Relaxed structures: amorphous Al0.5Zr0.5O1.07N0.46 on 4H-SiC

The learned potential PET-MAD made the insulator by melting and quenching. DFT then relaxed each cell, the stacks only partly.

A periodic stack with two interfaces, and hydrogen caps where the channel is cut (Al21C120H24N23O51Si120Zr21), relaxed in r2SCAN:
380
Lattice="9.2284 5.328 0 -9.2284 5.328 0 0 0 43.4605" pbc="T T T"
Si -4.576 2.678 0.014
Si 0.014 5.317 0.049
Si 3.028 5.345 0.022
Si 1.552 7.998 0.013
Si -3.043 5.34 0.063
C 0.013 1.765 0.578
C -4.595 4.449 0.634
C -1.531 4.405 0.607
C -7.67 4.458 0.594
C 4.597 4.46 0.614
C -6.137 7.107 0.579
C -3.099 7.118 0.617
C 0.002 7.108 0.625
C 3.094 7.122 0.614
C 6.163 7.089 0.61
C -1.548 9.747 0.57
C 1.537 4.428 0.651
Si 0.003 1.774 2.482
Si 3.078 1.776 2.491
Si -7.687 4.449 2.499
Si -4.613 4.442 2.524
Si -1.535 4.424 2.51
Si 1.539 4.431 2.518
Si 4.613 4.442 2.505
Si -3.084 7.111 2.514
Si 0.001 7.107 2.515
Si 3.082 7.106 2.512
Si 6.157 7.097 2.504
Si -1.541 9.764 2.487
C -1.538 0.888 3.142
C 1.538 0.888 3.142
C -6.152 3.552 3.142
C -3.076 3.552 3.142
C 0 3.552 3.142
C 3.076 3.552 3.142
C 6.152 3.552 3.142
C -4.614 6.216 3.142
C -1.538 6.216 3.142
C 1.538 6.216 3.142
C 4.614 6.216 3.142
C 0 8.88 3.142
Si -1.538 0.888 5.036
Si 1.538 0.888 5.036
Si -6.152 3.552 5.036
Si -3.076 3.552 5.036
Si 0 3.552 5.036
Si 3.076 3.552 5.036
Si 6.152 3.552 5.036
Si -4.614 6.216 5.036
Si -1.538 6.216 5.036
Si 1.538 6.216 5.036
Si 4.614 6.216 5.036
Si 0 8.88 5.036
C -3.076 1.776 5.666
C 0 1.776 5.666
C 3.076 1.776 5.666
C -7.69 4.44 5.666
C -4.614 4.44 5.666
C -1.538 4.44 5.666
C 1.538 4.44 5.666
C 4.614 4.44 5.666
C 7.69 4.44 5.666
C -3.076 7.104 5.666
C 0 7.104 5.666
C 3.076 7.104 5.666
Si -3.076 1.776 7.554
Si 0 1.776 7.554
Si 3.076 1.776 7.554
Si -7.69 4.44 7.554
Si -4.614 4.44 7.554
Si -1.538 4.44 7.554
Si 1.538 4.44 7.554
Si 4.614 4.44 7.554
Si 7.69 4.44 7.554
Si -3.076 7.104 7.554
Si 0 7.104 7.554
Si 3.076 7.104 7.554
C 0 0 8.178
C -4.614 2.664 8.178
C -1.538 2.664 8.178
C 1.538 2.664 8.178
C 4.614 2.664 8.178
C -6.152 5.328 8.178
C -3.076 5.328 8.178
C 0 5.328 8.178
C 3.076 5.328 8.178
C 6.152 5.328 8.178
C -1.538 7.992 8.178
C 1.538 7.992 8.178
Si 0 0 10.071
Si -4.614 2.664 10.071
Si -1.538 2.664 10.071
Si 1.538 2.664 10.071
Si 4.614 2.664 10.071
Si -6.152 5.328 10.071
Si -3.076 5.328 10.071
Si 0 5.328 10.071
Si 3.076 5.328 10.071
Si 6.152 5.328 10.071
Si -1.538 7.992 10.071
Si 1.538 7.992 10.071
C -3.076 1.776 10.702
C 0 1.776 10.702
C 3.076 1.776 10.702
C -7.69 4.44 10.702
C -4.614 4.44 10.702
C -1.538 4.44 10.702
C 1.538 4.44 10.702
C 4.614 4.44 10.702
C 7.69 4.44 10.702
C -3.076 7.104 10.702
C 0 7.104 10.702
C 3.076 7.104 10.702
H -3.076 1.776 11.772
H 0 1.776 11.772
H 3.076 1.776 11.772
H -7.69 4.44 11.772
H -4.614 4.44 11.772
H -1.538 4.44 11.772
H 1.538 4.44 11.772
H 4.614 4.44 11.772
H 7.69 4.44 11.772
H -3.076 7.104 11.772
H 0 7.104 11.772
H 3.076 7.104 11.772
H -3.076 1.776 15.632
H 0 1.776 15.632
H 3.076 1.776 15.632
H -7.69 4.44 15.632
H -4.614 4.44 15.632
H -1.538 4.44 15.632
H 1.538 4.44 15.632
H 4.614 4.44 15.632
H 7.69 4.44 15.632
H -3.076 7.104 15.632
H 0 7.104 15.632
H 3.076 7.104 15.632
C -3.076 1.776 16.702
C 0 1.776 16.702
C 3.076 1.776 16.702
C -7.69 4.44 16.702
C -4.614 4.44 16.702
C -1.538 4.44 16.702
C 1.538 4.44 16.702
C 4.614 4.44 16.702
C 7.69 4.44 16.702
C -3.076 7.104 16.702
C 0 7.104 16.702
C 3.076 7.104 16.702
Si 0 0 17.333
Si -4.614 2.664 17.333
Si -1.538 2.664 17.333
Si 1.538 2.664 17.333
Si 4.614 2.664 17.333
Si -6.152 5.328 17.333
Si -3.076 5.328 17.333
Si 0 5.328 17.333
Si 3.076 5.328 17.333
Si 6.152 5.328 17.333
Si -1.538 7.992 17.333
Si 1.538 7.992 17.333
C 0 0 19.227
C -4.614 2.664 19.227
C -1.538 2.664 19.227
C 1.538 2.664 19.227
C 4.614 2.664 19.227
C -6.152 5.328 19.227
C -3.076 5.328 19.227
C 0 5.328 19.227
C 3.076 5.328 19.227
C 6.152 5.328 19.227
C -1.538 7.992 19.227
C 1.538 7.992 19.227
Si -3.076 1.776 19.85
Si 0 1.776 19.85
Si 3.076 1.776 19.85
Si -7.69 4.44 19.85
Si -4.614 4.44 19.85
Si -1.538 4.44 19.85
Si 1.538 4.44 19.85
Si 4.614 4.44 19.85
Si 7.69 4.44 19.85
Si -3.076 7.104 19.85
Si 0 7.104 19.85
Si 3.076 7.104 19.85
C -3.076 1.776 21.738
C 0 1.776 21.738
C 3.076 1.776 21.738
C -7.69 4.44 21.738
C -4.614 4.44 21.738
C -1.538 4.44 21.738
C 1.538 4.44 21.738
C 4.614 4.44 21.738
C 7.69 4.44 21.738
C -3.076 7.104 21.738
C 0 7.104 21.738
C 3.076 7.104 21.738
Si -1.538 0.888 22.369
Si 1.538 0.888 22.369
Si -6.152 3.552 22.369
Si -3.076 3.552 22.369
Si 0 3.552 22.369
Si 3.076 3.552 22.369
Si 6.152 3.552 22.369
Si -4.614 6.216 22.369
Si -1.538 6.216 22.369
Si 1.538 6.216 22.369
Si 4.614 6.216 22.369
Si 0 8.88 22.369
C -1.538 0.888 24.262
C 1.538 0.888 24.262
C -6.152 3.552 24.262
C -3.076 3.552 24.262
C 0 3.552 24.262
C 3.076 3.552 24.262
C 6.152 3.552 24.262
C -4.614 6.216 24.262
C -1.538 6.216 24.262
C 1.538 6.216 24.262
C 4.614 6.216 24.262
C 0 8.88 24.262
Si -0.013 1.775 24.9
Si 3.085 1.783 24.897
Si -7.691 4.441 24.875
Si -4.61 4.441 24.885
Si -1.544 4.431 24.911
Si 1.536 4.435 24.897
Si 4.617 4.444 24.922
Si 7.686 4.444 24.899
Si -3.079 7.11 24.916
Si -0.001 7.093 24.889
Si 3.076 7.103 24.88
Si 6.157 7.1 24.922
C -0.03 1.773 26.792
C 3.095 1.792 26.79
C -7.689 4.443 26.756
C -4.612 4.45 26.771
C -1.56 4.422 26.819
C 1.53 4.419 26.814
C 7.683 4.444 26.773
C 4.606 4.466 26.834
C -3.076 7.123 26.845
C -0.002 7.069 26.786
C 3.058 7.111 26.767
C 6.148 7.099 26.814
Si 1.515 8 27.337
Si 1.518 2.62 27.366
Si -4.617 2.671 27.406
Si -6.145 5.332 27.352
Si -3.089 5.329 27.41
Si -0.021 5.275 27.444
Si 3.056 5.347 27.391
Si -1.51 8.016 27.385
Si -0.009 10.645 27.395
Si -1.571 2.644 27.527
Si 4.622 2.719 27.521
Si 6.156 5.336 27.541
O 1.496 2.489 29.031
O -6.167 5.427 29.005
O -1.294 8.02 29.037
O 1.505 8 29.029
O -0.111 5.133 29.102
O -3.13 5.346 29.097
O 2.91 5.488 29.074
N 4.483 8.026 29.101
N 0.085 10.599 29.12
N 6.295 5.306 29.226
N -1.604 2.58 29.288
N 4.625 2.831 29.277
Al 2.979 7.213 29.743
Al -7.605 6.038 29.94
Al 7.829 5.989 30.049
Al 0.197 8.93 30.069
Zr -1.374 6.303 30.339
Zr 2.823 3.656 30.369
Zr -4.637 6.338 30.402
Zr -3.368 3.144 30.497
Al -0.384 3.4 30.525
Al 5.888 4.035 30.478
N 2.778 1.64 31.209
O -7.857 4.617 31.162
O -0.159 7.641 31.296
O -0.385 1.673 31.373
O 1.146 3.815 31.371
N -1.645 4.469 31.462
O 4.326 4.54 31.511
N -3.013 6.948 31.487
N 2.973 7.45 31.529
N 7.485 4.541 31.56
O -4.503 4.575 31.748
O 5.82 7.071 31.972
Zr -6.456 3.991 32.507
Zr 3.92 6.219 32.721
Zr 1.305 1.781 32.794
Al -0.857 8.495 32.763
Zr -2.653 5.434 32.956
Zr 7.249 6.019 33.109
O -1.479 7.062 33.667
O 0.816 8.62 33.722
N -6.751 5.637 33.974
N -0.228 1.136 34.086
O 1.193 3.307 34.053
O 2.341 5.923 34.126
O 5.405 5.598 34.232
N 3.62 8.202 34.325
O -1.599 9.539 34.284
O -2.386 2.45 34.707
O -3.73 5.008 34.69
Al 2.255 4.367 34.917
O -1.188 4.871 34.857
Al 1.871 7.606 34.904
Al -0.864 6.579 35.251
Zr 0.243 10.179 35.34
Zr -0.469 2.883 35.42
O 3.871 3.755 35.374
Zr -5.661 4.822 35.46
Zr 5.138 7.272 35.626
Zr 6.039 4.079 35.712
O 0.623 6.988 36.028
Al -2.633 5.081 36.144
O 1.878 9.227 36.167
O 1.44 4.007 36.475
O 6.279 5.835 36.683
N -2.009 6.781 36.694
N -0.023 1.276 36.838
O -1.117 9.446 36.842
O 3.669 6.026 36.87
O -4.771 3.196 37.1
O -1.843 3.769 37.086
O -4.263 5.605 37.088
O 5.193 3.297 37.437
Zr 3.247 3.991 37.452
Al 7.779 5.702 37.615
Al -3.4 7.073 38.019
O 2.72 2.114 38.087
Al 0.967 1.891 38.241
Zr -0.32 7.224 38.175
Al -4.404 4.435 38.453
Zr 3.379 7.176 38.521
Al -1.534 3.929 38.867
N 1.572 6.409 38.912
O 7.436 5.952 39.333
O -2.298 7.981 39.307
N 0.051 3.071 39.36
O -5.898 3.863 39.39
N -1.033 5.674 39.417
O 0.084 8.935 39.366
N -3.206 3.489 39.59
O 3.347 3.976 39.638
N -4.172 6.134 39.633
O 1.411 0.833 39.689
O 4.625 6.284 39.776
Zr 3.222 1.949 40.252
Zr 0.959 4.854 40.27
Al -2.359 6.525 40.515
Zr 1.583 9.524 40.504
Zr -1.636 9.615 40.538
Al -3.153 1.84 40.613
Al 0.109 1.798 40.861
Al -4.273 4.475 40.903
Al 4.33 4.847 40.903
N 6.032 5.347 41.642
N -0.031 10.595 41.645
O -1.529 2.364 41.721
N 1.58 2.646 41.651
O 4.493 2.92 41.745
O -5.913 5.278 41.733
O -4.359 2.852 41.832
O 2.931 5.352 41.844
O -1.696 7.835 41.785
O 1.595 8.084 41.849
O 0.004 5.345 41.899
O -3.029 5.391 41.865
Si -1.531 2.61 43.395
Si 1.557 2.673 43.362
Si 4.592 2.712 43.41
Si -6.11 5.335 43.442
Si 6.129 5.323 43.393
Si -0.003 10.636 43.388
Si -1.553 7.949 43.454

A periodic stack with two interfaces, and hydrogen caps where the channel is cut (Al21C120H24N23O51Si120Zr21), relaxed in r2SCAN:
380
Lattice="9.2284 5.328 0 -9.2284 5.328 0 0 0 43.5125" pbc="T T T"
Si -0.011 0.005 0.003
Si 0.035 5.334 0.054
Si 6.149 5.327 0.075
Si -6.136 5.352 0.056
Si -3.023 5.35 0.071
C -3.05 1.8 0.622
C 0.028 1.786 0.585
C 3.097 1.789 0.634
C -7.683 4.444 0.584
C 1.564 4.43 0.595
C 4.62 4.435 0.639
C -3.033 7.13 0.637
C 0.046 7.113 0.609
C 3.113 7.119 0.569
C -1.524 9.762 0.625
C -4.594 4.463 0.652
C -1.499 4.451 0.67
Si -3.071 1.784 2.512
Si 0.006 1.779 2.494
Si 3.077 1.781 2.513
Si -4.611 4.444 2.527
Si -1.531 4.439 2.534
Si 1.542 4.433 2.502
Si 4.613 4.434 2.519
Si -3.067 7.113 2.511
Si 0.008 7.107 2.503
Si 3.082 7.106 2.492
Si -1.536 9.76 2.511
Si 1.537 9.767 2.503
C -1.538 0.888 3.142
C 1.538 0.888 3.142
C -6.152 3.552 3.142
C -3.076 3.552 3.142
C 0 3.552 3.142
C 3.076 3.552 3.142
C 6.152 3.552 3.142
C -4.614 6.216 3.142
C -1.538 6.216 3.142
C 1.538 6.216 3.142
C 4.614 6.216 3.142
C 0 8.88 3.142
Si -1.538 0.888 5.036
Si 1.538 0.888 5.036
Si -6.152 3.552 5.036
Si -3.076 3.552 5.036
Si 0 3.552 5.036
Si 3.076 3.552 5.036
Si 6.152 3.552 5.036
Si -4.614 6.216 5.036
Si -1.538 6.216 5.036
Si 1.538 6.216 5.036
Si 4.614 6.216 5.036
Si 0 8.88 5.036
C -3.076 1.776 5.666
C 0 1.776 5.666
C 3.076 1.776 5.666
C -7.69 4.44 5.666
C -4.614 4.44 5.666
C -1.538 4.44 5.666
C 1.538 4.44 5.666
C 4.614 4.44 5.666
C 7.69 4.44 5.666
C -3.076 7.104 5.666
C 0 7.104 5.666
C 3.076 7.104 5.666
Si -3.076 1.776 7.554
Si 0 1.776 7.554
Si 3.076 1.776 7.554
Si -7.69 4.44 7.554
Si -4.614 4.44 7.554
Si -1.538 4.44 7.554
Si 1.538 4.44 7.554
Si 4.614 4.44 7.554
Si 7.69 4.44 7.554
Si -3.076 7.104 7.554
Si 0 7.104 7.554
Si 3.076 7.104 7.554
C 0 0 8.178
C -4.614 2.664 8.178
C -1.538 2.664 8.178
C 1.538 2.664 8.178
C 4.614 2.664 8.178
C -6.152 5.328 8.178
C -3.076 5.328 8.178
C 0 5.328 8.178
C 3.076 5.328 8.178
C 6.152 5.328 8.178
C -1.538 7.992 8.178
C 1.538 7.992 8.178
Si 0 0 10.071
Si -4.614 2.664 10.071
Si -1.538 2.664 10.071
Si 1.538 2.664 10.071
Si 4.614 2.664 10.071
Si -6.152 5.328 10.071
Si -3.076 5.328 10.071
Si 0 5.328 10.071
Si 3.076 5.328 10.071
Si 6.152 5.328 10.071
Si -1.538 7.992 10.071
Si 1.538 7.992 10.071
C -3.076 1.776 10.702
C 0 1.776 10.702
C 3.076 1.776 10.702
C -7.69 4.44 10.702
C -4.614 4.44 10.702
C -1.538 4.44 10.702
C 1.538 4.44 10.702
C 4.614 4.44 10.702
C 7.69 4.44 10.702
C -3.076 7.104 10.702
C 0 7.104 10.702
C 3.076 7.104 10.702
H -3.076 1.776 11.772
H 0 1.776 11.772
H 3.076 1.776 11.772
H -7.69 4.44 11.772
H -4.614 4.44 11.772
H -1.538 4.44 11.772
H 1.538 4.44 11.772
H 4.614 4.44 11.772
H 7.69 4.44 11.772
H -3.076 7.104 11.772
H 0 7.104 11.772
H 3.076 7.104 11.772
H -3.076 1.776 15.632
H 0 1.776 15.632
H 3.076 1.776 15.632
H -7.69 4.44 15.632
H -4.614 4.44 15.632
H -1.538 4.44 15.632
H 1.538 4.44 15.632
H 4.614 4.44 15.632
H 7.69 4.44 15.632
H -3.076 7.104 15.632
H 0 7.104 15.632
H 3.076 7.104 15.632
C -3.076 1.776 16.702
C 0 1.776 16.702
C 3.076 1.776 16.702
C -7.69 4.44 16.702
C -4.614 4.44 16.702
C -1.538 4.44 16.702
C 1.538 4.44 16.702
C 4.614 4.44 16.702
C 7.69 4.44 16.702
C -3.076 7.104 16.702
C 0 7.104 16.702
C 3.076 7.104 16.702
Si 0 0 17.333
Si -4.614 2.664 17.333
Si -1.538 2.664 17.333
Si 1.538 2.664 17.333
Si 4.614 2.664 17.333
Si -6.152 5.328 17.333
Si -3.076 5.328 17.333
Si 0 5.328 17.333
Si 3.076 5.328 17.333
Si 6.152 5.328 17.333
Si -1.538 7.992 17.333
Si 1.538 7.992 17.333
C 0 0 19.227
C -4.614 2.664 19.227
C -1.538 2.664 19.227
C 1.538 2.664 19.227
C 4.614 2.664 19.227
C -6.152 5.328 19.227
C -3.076 5.328 19.227
C 0 5.328 19.227
C 3.076 5.328 19.227
C 6.152 5.328 19.227
C -1.538 7.992 19.227
C 1.538 7.992 19.227
Si -3.076 1.776 19.85
Si 0 1.776 19.85
Si 3.076 1.776 19.85
Si -7.69 4.44 19.85
Si -4.614 4.44 19.85
Si -1.538 4.44 19.85
Si 1.538 4.44 19.85
Si 4.614 4.44 19.85
Si 7.69 4.44 19.85
Si -3.076 7.104 19.85
Si 0 7.104 19.85
Si 3.076 7.104 19.85
C -3.076 1.776 21.738
C 0 1.776 21.738
C 3.076 1.776 21.738
C -7.69 4.44 21.738
C -4.614 4.44 21.738
C -1.538 4.44 21.738
C 1.538 4.44 21.738
C 4.614 4.44 21.738
C 7.69 4.44 21.738
C -3.076 7.104 21.738
C 0 7.104 21.738
C 3.076 7.104 21.738
Si -1.538 0.888 22.369
Si 1.538 0.888 22.369
Si -6.152 3.552 22.369
Si -3.076 3.552 22.369
Si 0 3.552 22.369
Si 3.076 3.552 22.369
Si 6.152 3.552 22.369
Si -4.614 6.216 22.369
Si -1.538 6.216 22.369
Si 1.538 6.216 22.369
Si 4.614 6.216 22.369
Si 0 8.88 22.369
C -1.538 0.888 24.262
C 1.538 0.888 24.262
C -6.152 3.552 24.262
C -3.076 3.552 24.262
C 0 3.552 24.262
C 3.076 3.552 24.262
C 6.152 3.552 24.262
C -4.614 6.216 24.262
C -1.538 6.216 24.262
C 1.538 6.216 24.262
C 4.614 6.216 24.262
C 0 8.88 24.262
Si -0.004 1.774 24.878
Si 3.076 1.775 24.91
Si -7.689 4.439 24.87
Si -4.621 4.434 24.907
Si -1.538 4.436 24.885
Si 1.532 4.436 24.908
Si 4.606 4.428 24.894
Si 7.682 4.441 24.878
Si -3.083 7.112 24.913
Si -0.006 7.102 24.91
Si 3.075 7.097 24.894
Si 6.149 7.101 24.876
C 7.655 4.445 26.747
C 6.127 7.087 26.739
C 1.53 9.767 26.75
C -0.022 1.762 26.76
C 3.053 1.764 26.817
C -4.644 4.422 26.814
C -1.559 4.418 26.765
C 1.508 4.423 26.815
C 4.573 4.4 26.79
C -3.101 7.116 26.824
C -0.022 7.102 26.826
C 3.057 7.083 26.792
Si -1.577 2.634 27.349
Si -0.019 10.635 27.315
Si 1.498 2.637 27.438
Si -6.178 5.322 27.429
Si -3.094 5.32 27.365
Si 3.057 5.295 27.393
Si 6.089 5.32 27.379
Si 1.535 8.009 27.353
Si 4.611 7.953 27.443
Si -0.048 5.304 27.461
Si -4.659 7.961 27.494
Si -1.561 8.021 27.458
O -1.614 2.55 29.017
O -3.017 5.358 28.975
O 4.697 7.77 29.036
O 1.626 8.113 29.034
O -0.027 10.538 28.988
O 1.365 2.544 29.064
O -6.33 5.31 29.078
O 3.047 5.26 29.092
N 6.014 5.29 29.105
O -1.547 8.276 29.069
O 4.424 2.66 29.182
N -0.086 5.293 29.198
Al 7.643 4.586 29.713
Zr 1.49 6.221 30.046
Al 5.981 7.069 30.097
Al 1.726 9.605 30.124
Zr -0.099 1.959 30.382
Zr -1.827 4.962 30.444
Zr 4.613 4.346 30.459
O -3.089 3.366 30.947
Zr -5.866 6.629 30.91
O -7.917 5.947 30.998
N 7.594 5.97 31.005
O -6.17 4.319 31.422
O 4.722 6.177 31.449
O -1.529 6.707 31.434
O 0.725 8.691 31.424
O 3.033 3.41 31.52
N -4.09 5.96 31.616
O -0.533 3.391 31.759
O 6.106 3.61 31.829
Al -4.44 4.146 31.754
N 1.339 5.776 31.969
Al -3.046 7.176 32.513
Zr -0.043 7.164 32.713
Zr 7.313 5.168 32.837
Al 2.066 4.285 32.856
Zr -7.971 4.976 32.938
O -6.533 6.564 33.028
O -4.334 3.098 33.153
Al 4.415 6.634 33.172
O -0.258 1.108 33.37
Al -0.581 2.848 33.485
N -0.556 9.126 33.695
O -1.947 6.409 33.812
O -4.148 7.784 33.99
O 0.795 3.755 34.138
N 3.276 4.879 34.126
O 3.019 7.317 34.053
N 5.918 5.965 34.203
Al -5.453 6.634 34.404
Al -5.434 3.569 34.485
N -7.149 4.362 34.712
O -4.491 5.161 34.668
O 0.491 6.734 34.655
N -1.677 3.243 34.994
Zr 4.912 4.199 34.971
Al 2.141 6.172 35.086
Zr -2.521 5.158 35.247
Al -2.978 1.907 35.589
Zr 0.029 8.583 35.553
Al 0.122 3.988 35.896
O -4.548 2.782 35.955
N -6.207 6.972 36.084
Al -7.153 5.408 36.202
O -1.827 8.633 36.406
O 1.757 4.906 36.466
O 1.927 7.472 36.532
O -8.839 5.111 36.668
O -0.77 5.337 36.728
O 4.486 3.89 36.922
O 0.456 2.658 37.043
O -3.156 5.495 37.146
N 6.474 6.29 37.212
Al 3.409 8.215 37.181
O -6.076 4.58 37.342
Zr 2.538 3.081 37.414
Zr -0.745 1.007 37.794
Zr 6.376 3.8 38.091
Zr -4.809 5.935 38.241
Al -1.668 5.989 38.211
Zr 1.517 6.231 38.229
Al 5.184 6.524 38.684
O -2.983 7.253 38.828
N 3.439 7.267 38.75
N -0.137 7.07 39.012
N 3.089 2.02 39.199
O 1.713 4.456 39.244
N 7.877 4.804 39.2
O 4.967 4.859 39.342
O 0.068 1.778 39.61
O -2.981 2.195 39.692
O -1.558 4.877 39.703
N -7.572 4.639 39.81
N -4.475 4.768 39.824
Zr -0.037 8.781 40.321
Al 1.727 1.09 40.387
Zr 3.143 8.795 40.414
Zr 0.159 3.626 40.587
Zr 3.595 3.799 40.598
Al -3.038 3.73 40.794
Zr 7.45 6.189 40.818
Al -1.456 6.176 41.078
Al -4.516 6.116 41.204
N 1.617 2.632 41.658
N -1.506 2.812 41.743
N -1.313 7.896 41.72
O 9.096 5.349 41.848
N -4.607 7.873 41.769
O 1.652 8.064 41.786
O -4.496 2.909 41.85
O 3.111 5.24 41.864
O -0.045 5.3 41.884
O -6.061 5.422 41.888
N -2.961 5.37 41.868
O 6.133 5.349 41.957
Si 1.585 2.649 43.424
Si -1.493 7.993 43.43
Si -4.568 2.706 43.499
Si -1.506 2.705 43.489
Si 3.103 5.328 43.499
Si -4.572 7.988 43.493
Si 1.573 7.992 43.452
